Relaxed structures: amorphous Si70Sr30 oxynitride with 67% N

A learned potential made each cell by melting and quenching, and DFT then relaxed it at 0 K.

A cell of the glass, with its volume free (N38O18Si31Sr13), relaxed in r2SCAN+rVV10:
100
Lattice="11.1379 0 0 0 11.1379 0 0 0 11.1379" pbc="T T T"
Si 5.377 6.072 0.028
Sr 7.958 1.744 0.146
Si 1.095 4.43 0.126
Sr 10.869 7.625 0.129
N 2.168 5.727 0.601
Si 7.457 7.641 0.785
N 3.638 3.181 1.038
Sr 3.653 9.198 1.132
Sr 4.745 0.891 1.455
O 0.901 3.451 1.526
N 8.733 6.886 1.619
N 5.366 5.531 1.665
N 6.157 8.111 1.759
O 8.207 3.103 2.14
Si 2.338 3.002 2.177
Si 4.539 4.15 2.151
Si 2.298 6.211 2.285
Sr 9.972 4.736 2.371
N 10.376 9.048 2.388
N 3.511 7.283 2.535
O 6.898 0.845 2.644
O 5.563 3.026 2.682
N 0.745 6.73 2.652
Si 5.164 7.021 2.711
Si 9.195 7.964 2.78
N 2.316 1.5 2.866
Sr 0 0.244 3.06
Si 7.08 2.412 3.091
N 2.945 4.471 3.091
N 1.761 9.58 3.139
Si 0.598 8.342 3.238
O 4.411 9.995 3.269
Sr 6.67 9.642 3.831
Si 3.094 9.647 4.195
N 8.519 7.897 4.287
N 5.452 6.958 4.394
Si 2.644 1.415 4.535
N 7.15 2.754 4.706
O 9.941 2.482 4.887
Si 2.854 4.181 4.909
N 0.091 8.191 4.902
N 3.573 2.681 5.156
Sr 7.386 5.556 5.227
N 3.22 11.032 5.272
N 1.123 1.151 5.402
O 1.144 3.846 5.352
N 2.903 8.26 5.378
Si 4.121 6.968 5.489
Si 9.635 8.111 5.531
Si 8.43 2.372 5.692
Si 0.195 2.493 5.845
N 3.373 5.484 5.821
Sr 5.396 1.157 6.003
Si 1.304 8.312 6.062
O 8.227 0.758 6.195
O 9.406 6.635 6.345
N 6.714 9.685 6.431
Si 2.02 0.169 6.556
N 9.509 9.402 6.719
N 8.303 3.549 6.904
O 4.854 7.559 6.962
N 1.225 9.84 6.96
Si 8.142 10.435 7.012
Si 6.128 8.474 7.428
N 10.846 2.306 7.45
N 0.407 7.621 7.476
Si 10.304 6.443 7.718
Sr 2.002 4.483 7.772
Si 10.922 9.27 7.773
N 2.635 0.858 7.946
Si 9.651 3.419 7.924
O 7.224 7.364 7.985
N 10.703 4.855 8.127
O 5.296 0.321 8.345
Sr 3.17 8.881 8.555
Sr 6.501 4.023 8.761
N 7.98 10.692 8.753
O 5.668 9.099 8.928
Si 3.873 0.893 9.092
O 2.3 6.659 9.144
N 9.369 6.58 9.204
Si 6.331 10.599 9.323
N 10.641 9.684 9.35
Sr 0.561 1.139 9.524
N 8.949 3.515 9.539
Si 7.886 7.34 9.496
N 4.53 2.386 9.577
Si 9.863 4.951 9.728
Si 9.114 10.096 10.013
N 1.909 3.512 10.097
N 4.4 4.99 10.182
O 3.398 10.987 10.31
Si 3.113 6.169 10.401
Si 3.59 3.429 10.461
N 6.922 6.454 10.622
N 8.192 8.663 10.601
O 4.248 7.324 10.829
O 6.25 11.097 10.835
O 9.522 0.101 11.094
N 10.716 5.081 11.13

A cell of the glass, with its volume free (N38O19Si31Sr14), relaxed in r2SCAN+rVV10:
102
Lattice="11.2284 0 0 0 11.2284 0 0 0 11.2284" pbc="T T T"
Si 4.485 3.364 0.226
N 7.72 7.056 0.178
Si 1.579 4.066 0.377
N 7.735 9.857 0.409
N 0.053 3.232 0.499
N 2.808 2.856 0.645
Si 8.189 5.448 0.554
Si 6.822 8.412 0.557
O 9.838 5.585 0.774
Sr 0.55 7.473 0.791
Si 7.195 3.069 1.032
N 8.078 1.527 1.188
N 5.306 8.416 1.186
Si 7.229 0.036 1.284
N 5.599 2.758 1.284
Sr 0.973 0.987 1.594
Si 10.866 4.51 1.623
N 1.294 5.2 1.637
N 7.499 4.663 1.926
Sr 3.921 6.375 1.897
N 5.883 11 2.192
O 3.385 10.021 2.374
Si 5.044 9.556 2.466
O 10.701 7.414 2.902
Sr 4.392 1.601 3.021
N 0.642 10.099 2.98
N 10.321 4.017 3.108
Sr 8.326 8.036 3.22
Si 6.947 4.797 3.521
Si 2.197 9.73 3.483
O 5.385 4.29 3.6
Sr 9.334 1.773 3.683
O 1.695 1.613 3.755
N 9.027 10.42 3.772
O 2.361 8.16 3.874
N 5.23 8.744 3.951
O 6.601 6.395 4.137
Si 10.676 10.085 4.211
Sr 1.319 3.936 4.314
Si 10.798 7.084 4.466
N 7.884 3.969 4.619
Si 9.554 4.482 4.572
N 3.843 6.152 4.575
Si 5.277 7.296 4.713
O 2.631 10.674 4.811
O 6.472 0.103 4.949
Si 4.475 4.553 4.947
N 9.505 6.142 4.94
O 1.015 6.36 5.047
Si 1.553 0.722 5.106
N 3.729 3.09 5.116
Si 2.492 7.134 5.148
Si 7.965 10.733 5.132
N 11.205 0.128 5.342
N 10.621 8.627 5.261
N 10.397 3.484 5.677
O 8.024 9.233 5.974
N 8.667 0.69 6.113
Sr 6.937 2.306 6.221
O 5.341 4.856 6.339
Sr 4.703 10.335 6.254
O 5.441 7.482 6.368
N 2.054 1.511 6.554
Sr 7.729 5.876 6.638
Si 9.516 8.785 6.577
Si 10.157 0.373 6.727
Si 3.503 2.439 6.671
N 2.707 7.675 6.699
Si 10.308 3.254 7.317
N 4.796 1.546 7.375
O 9.324 7.487 7.523
Si 4.172 7.613 7.547
N 10.126 10.058 7.63
N 3.214 3.863 7.693
N 10.775 1.574 7.797
Si 4.671 4.766 7.886
Sr 0.545 6.631 7.857
Si 1.239 1.109 8.05
O 0.411 4.113 7.984
N 8.854 3.728 8.13
O 4.562 8.97 8.315
N 1.52 10.758 8.501
N 5.951 3.893 8.578
N 4.232 6.242 8.617
Si 1.849 3.788 8.748
Si 0.284 9.718 8.651
Si 5.437 2.179 8.808
O 7.076 1.866 9.162
Si 7.533 3.542 9.158
N 1.746 2.168 9.299
Sr 8.872 8.609 9.647
N 0.115 8.443 9.66
N 1.968 4.907 10.019
N 4.444 2.126 10.137
Si 3.451 5.899 10.196
Sr 9.729 2.03 10.298
Sr 3.458 9.512 10.351
Si 2.855 1.696 10.54
N 7.855 3.965 10.812
O 2.927 7.248 10.947
O 2.494 0.273 11.164
N 4.487 5.008 11.156

A cell of the glass, with its volume free (N36O18Si30Sr12), relaxed in r2SCAN+rVV10:
96
Lattice="10.9057 0 0 0 10.9057 0 0 0 10.9057" pbc="T T T"
Si 1.489 0.548 0.003
O 0.987 5.024 0.106
N 8.781 10.164 0.103
N 1.844 2.157 0.253
Sr 4.695 0.245 0.487
N 9.347 4.292 0.485
Si 7.893 3.493 0.607
N 5.501 6.186 0.615
Si 8.227 0.602 0.914
N 4.101 3.706 0.918
Si 5.548 4.491 0.899
Sr 8.608 7.491 1.048
O 0.288 10.691 1
Si 10.707 4.962 1.11
Si 2.832 2.746 1.561
O 1.495 8.031 1.574
O 9.247 1.549 1.775
O 7.012 0.081 1.912
N 6.817 3.741 1.937
N 3.295 1.294 2.276
N 10.69 5.932 2.502
O 6.995 8.386 2.588
Sr 4.568 7.412 2.656
O 1.95 3.634 2.773
N 4.709 9.989 2.85
Si 1.104 7.079 2.963
Si 6.379 9.812 2.953
Sr 1.53 10.32 2.994
Si 9.536 1.962 3.315
N 2.512 6.289 3.346
Si 4.2 0.603 3.444
N 7.984 5.773 3.353
Si 7.495 4.168 3.481
N 9.247 3.606 3.569
Si 9.58 5.312 3.733
O 10.837 1.207 3.887
Si 2.596 4.711 3.885
O 8.3 1.236 4.124
N 5.502 1.527 4.067
N 0.398 8.106 4.167
N 4.144 4.243 4.343
O 3.071 0.44 4.748
N 6.836 10.032 4.681
Si 6.877 0.833 4.788
Si 5.052 2.997 4.912
Sr 7.752 7.502 4.912
N 6.697 3.684 5.049
O 5.005 8.038 5.202
N 9.949 5.866 5.347
Sr 9.64 10.359 5.265
O 1.691 4.735 5.378
Si 10.792 7.421 5.677
Sr 0.673 2.51 5.819
Si 5.757 9.259 5.96
Si 3.461 0.796 6.302
Sr 4.456 5.891 6.292
O 9.61 8.329 6.309
N 7.14 1.277 6.442
N 4.492 2.235 6.438
Si 7.5 2.979 6.416
O 9.04 3.443 6.364
N 4.853 10.584 6.691
Si 9.549 4.974 6.83
O 10.472 0.654 7.027
Si 1.397 5.318 6.983
N 0.938 7.017 7.045
N 6.77 8.489 7.12
Si 5.603 1.184 7.29
N 2.223 0.883 7.383
N 0.07 4.469 7.586
O 2.787 5.066 7.727
N 8.15 5.719 7.667
O 1.149 9.433 7.778
Si 0.813 0.141 7.919
N 6.926 3.336 7.998
Si 7.236 7.199 8.113
N 5.778 6.19 8.618
Si 0.967 7.977 8.552
Sr 3.674 9.427 8.65
Si 6.913 4.886 8.7
N 5.705 1.112 8.994
Sr 7.452 10.028 8.964
Si 6.658 2.415 9.482
N 0.312 0.426 9.558
N 2.29 7.571 9.566
Sr 0.01 3.053 9.659
N 7.586 7.588 9.739
Sr 3.144 5.288 10.051
N 0.039 8.548 10.085
Si 5.947 7.201 10.228
N 6.643 4.051 10.294
O 5.247 8.681 10.269
Si 10.378 10.121 10.544
N 7.737 1.89 10.742
N 2.518 10.066 10.84
Si 1.678 8.533 10.868

A cell of the glass, with its volume free (N38O18Si31Sr13), relaxed in r2SCAN+rVV10:
100
Lattice="11.2865 0 0 0 11.2865 0 0 0 11.2865" pbc="T T T"
N 6.534 1.344 0.035
O 3.12 1.758 0.031
N 2.9 10.22 0.174
Si 5.276 5.943 0.457
Sr 9.672 3.026 0.702
Si 3.134 0.401 1.061
O 1.034 7.36 1.252
O 4.089 5.368 1.361
O 8.745 5.356 1.43
O 4.678 0.115 1.55
Si 6.182 0.843 1.62
O 6.325 6.693 1.608
Sr 0.847 9.681 1.581
Si 8.923 10.859 1.618
Sr 2.391 3.665 1.823
N 10.156 0.83 2.061
N 7.303 10.96 2.132
N 2.02 0.925 2.206
N 9.634 9.476 2.346
Si 7.566 5.864 2.398
N 5.87 2.209 2.607
Sr 10.574 6.565 2.769
Si 0.677 0.82 3.141
N 8.664 2.907 3.237
O 6.729 4.704 3.249
Si 9.61 1.595 3.513
Si 7.061 3.07 3.496
O 8.15 6.787 3.579
Sr 4.628 5.949 3.659
Si 10.232 10.082 3.843
N 3.751 3.452 3.925
N 0.546 10.593 3.934
N 11.203 2.103 4.033
Si 4.863 2.24 4.017
Sr 7.414 9.084 3.967
N 1.225 4.685 4.061
O 4.365 0.733 4.394
N 9.161 0.146 4.481
O 10.05 8.741 4.785
N 6.292 2.695 5.038
Si 0.308 3.519 4.952
Si 2.644 4.117 4.983
N 4.001 9.55 5.671
N 3.34 5.449 5.759
Si 4.411 11.176 5.764
N 10.4 4.257 5.938
N 1.719 3.084 6.027
Si 9.193 0.336 6.139
Sr 8.04 5.299 6.064
Sr 1.403 9.871 6.234
N 5.522 7.118 6.305
N 5.939 0.287 6.544
Si 6.66 1.889 6.5
N 8.183 8.105 6.471
Si 9.727 8.736 6.456
Sr 1.039 6.142 6.634
O 3.161 0.535 6.684
N 8.42 1.637 6.817
Si 4.521 8.522 6.875
N 9.916 10.387 6.923
Si 4.241 6.099 6.956
O 11.038 8.013 7.046
Si 6.84 7.798 7.396
O 11.118 2.124 7.645
Si 10.477 3.745 7.557
Si 1.399 2.81 7.663
N 3.342 7.53 7.748
N 6.503 2.791 7.942
N 5.796 9.13 7.905
Si 5.922 10.833 8.135
Si 3.179 0.482 8.325
Si 8.14 2.658 8.289
N 0.718 4.321 8.314
N 9.078 4.043 8.404
N 4.46 5.345 8.497
N 7.099 6.602 8.539
O 2.152 10.451 8.635
N 2.38 1.967 8.786
N 4.646 0.175 9.027
O 7.266 10.952 9.125
Sr 10.273 11.275 9.126
Si 3.515 6.655 9.303
Si 5.845 5.924 9.4
O 8.628 1.782 9.669
Sr 4.969 2.816 9.894
Si 0.844 4.834 9.984
N 2.098 6.166 10.057
Sr 8.678 5.858 10.222
O 0.864 8.797 10.333
Si 1.735 10.263 10.251
Si 7.67 0.627 10.417
Si 1.649 1.885 10.441
N 4.798 7.086 10.429
N 0.83 0.398 10.573
N 11.006 5.959 10.629
N 6.244 4.952 10.738
N 0.921 3.36 10.898
Si 0.916 7.143 10.93
Sr 5.212 9.658 10.921
O 8.835 10.984 11.19

A cell of the glass, with its volume free (N38O19Si31Sr14), relaxed in r2SCAN+rVV10:
102
Lattice="11.2797 0 0 0 11.2797 0 0 0 11.2797" pbc="T T T"
O 4.152 10.613 0.007
Sr 6.014 2.069 0.132
N 8.327 6.627 0.097
O 9.929 2.086 0.186
Si 4.347 4.935 0.188
Si 3.102 0.547 0.275
Si 9.423 3.673 0.339
O 0.736 8.89 0.256
Si 9.289 0.656 0.657
N 5.866 5.562 0.738
O 10.566 10.926 0.711
N 3.578 4.065 1.335
N 8.379 9.094 1.44
Si 8.568 7.416 1.625
Sr 5.78 9.716 1.703
N 3.213 1.079 1.85
Sr 1.303 3.172 1.885
N 8.883 3.844 1.967
O 6.056 0.79 2.332
N 8.782 0.89 2.269
Si 5.969 6.264 2.303
N 10.031 6.664 2.304
N 7.6 6.433 2.691
N 5.184 7.714 2.794
Si 8.88 5.318 2.853
Sr 10.38 9.796 2.943
Si 4.417 1.152 3.002
Si 4.024 4.012 2.961
Si 9.216 2.466 3.052
O 4.94 2.682 3.327
Si 7.388 0.918 3.357
N 5.145 5.239 3.409
N 10.758 2.606 3.675
N 2.7 3.936 3.975
Si 10.637 6.54 3.953
Si 4.411 6.738 3.963
N 2.77 6.947 3.981
N 7.953 2.279 4.17
N 0.508 5.322 4.182
N 4.283 0.198 4.362
N 9.386 5.138 4.47
O 7.014 11.02 4.466
Si 2.161 5.461 4.569
Si 10.788 3.986 4.666
N 10.853 7.949 4.75
Sr 3.102 9.375 5.064
Sr 6.505 3.93 5.196
O 10.179 10.39 5.351
Si 5.575 0.193 5.474
O 4.983 6.67 5.588
Si 10.802 9.024 6.059
Sr 7.688 9.17 6.054
Sr 9.542 1.294 6.202
N 5.957 1.64 6.235
O 11.107 3.515 6.195
Sr 2.37 2.788 6.281
N 2.417 5.429 6.265
O 5.428 10.126 6.384
Si 3.736 6.38 6.669
N 1.062 9.358 6.852
O 3.367 7.973 7.022
Sr 11.055 5.924 7.088
N 9.83 8.411 7.315
O 1.185 0.869 7.673
Si 5.851 2.158 7.813
O 4.199 2.505 8.038
N 6.666 3.798 7.992
Si 2.076 8.373 7.981
N 8.389 10.663 8.033
N 4.278 5.77 8.167
Si 1.161 10.605 8.163
O 9.481 4.693 8.47
N 8.886 2.059 8.63
Si 9.572 9.539 8.567
Si 8.3 3.644 8.816
Si 5.662 5.005 8.788
N 1.642 6.94 8.848
N 2.482 9.748 8.915
Sr 5.043 10.253 8.852
Si 7.956 0.68 9.042
N 6.301 1.135 9.085
Si 2.752 5.651 9.141
Sr 0.045 2.622 9.179
N 2.217 4.019 9.202
N 11.046 10.359 9.258
Si 3.581 3.062 9.467
N 6.798 6.123 9.459
N 8.974 8.617 9.909
N 4.913 4.029 10.089
Si 7.529 7.572 10.066
O 3.472 1.763 10.462
N 7.989 3.862 10.633
N 6.519 8.853 10.589
O 3.353 6.056 10.711
Sr 10.875 6.8 10.698
N 8.153 0.052 10.825
Si 0.37 10.322 10.879
Si 7.237 5.378 10.994
O 1.557 0.181 11.083
Sr 3.012 8.426 11.095
Si 8.04 9.601 11.063
O 10.798 4.411 11.255
